Relaxed structures from a DFT study of a free-standing 0.95 nm diameter [110] nanowire of WSi2 (I4/mmm); 24 atoms per repeat

They can include metastable forms, forms that only their symmetry keeps from distorting, and reference structures, such as a clean host or a free molecule. Many lattices were held, and may come from another functional.

A wire (16 Si and 8 W atoms), relaxed in PBEsol:
24
Lattice="4.5451 0 0 0 19.6 0 0 -9.8 16.9741" pbc="T F F"
Si 4.103 2.888 4.74
Si 2.705 6.925 4.747
Si 2.283 3.776 5.819
Si 4.524 6.033 5.823
Si 0.26 1.14 6.167
Si 2.003 8.669 6.18
W 2.507 1.677 7.191
W 0.111 3.837 7.152
W 2.152 5.968 7.156
W 4.301 8.128 7.203
Si 0.224 1.512 8.5
Si 2.37 3.751 8.475
Si 4.438 6.049 8.479
Si 2.039 8.288 8.512
Si 0.091 3.787 9.721
Si 2.172 6.008 9.725
Si 2.433 1.488 9.799
Si 4.375 8.307 9.812
W 0.151 1.692 10.943
W 2.37 3.809 11.027
W 4.438 5.982 11.031
W 2.111 8.099 10.954
Si 0.106 3.702 12.264
Si 2.156 6.084 12.269

A wire (16 Si and 8 W atoms), relaxed in PBEsol:
24
Lattice="4.5451 0 0 0 19.6 0 0 -9.8 16.9741" pbc="T F F"
Si 0 3.129 4.731
Si 2.273 6.671 4.731
Si 2.273 3.801 5.775
Si 0 5.999 5.775
Si 0 1.187 6.134
Si 2.273 8.613 6.134
W 2.273 1.677 7.194
W 0 3.85 7.192
W 2.273 5.95 7.192
W 0 8.123 7.194
Si 0 1.535 8.493
Si 2.273 3.745 8.493
Si 0 6.055 8.493
Si 2.273 8.264 8.494
Si 0 3.795 9.748
Si 2.273 6.005 9.748
Si 2.273 1.486 9.795
Si 0 8.314 9.795
W 0 1.684 10.94
W 2.273 8.116 10.94
W 2.273 3.813 11.067
W 0 5.987 11.067
Si 0 3.691 12.282
Si 2.273 6.109 12.282

A wire (16 Si and 8 W atoms), relaxed in r2SCAN:
24
Lattice="4.5451 0 0 0 19.6 0 0 -9.8 16.9741" pbc="T F F"
Si 4.042 2.811 4.731
Si 2.766 7.002 4.738
Si 2.311 3.755 5.844
Si 4.497 6.055 5.849
Si 0.269 1.129 6.182
Si 1.994 8.68 6.196
W 0.122 3.832 7.137
W 2.141 5.973 7.141
W 2.512 1.66 7.197
W 4.296 8.145 7.209
Si 0.225 1.489 8.506
Si 2.376 3.741 8.471
Si 4.431 6.059 8.476
Si 2.037 8.311 8.519
Si 0.092 3.773 9.714
Si 2.17 6.023 9.719
Si 2.435 1.476 9.806
Si 4.373 8.319 9.819
W 0.149 1.67 10.944
W 2.366 3.82 11.014
W 4.442 5.971 11.018
W 2.114 8.121 10.956
Si 0.104 3.671 12.25
Si 2.159 6.115 12.254
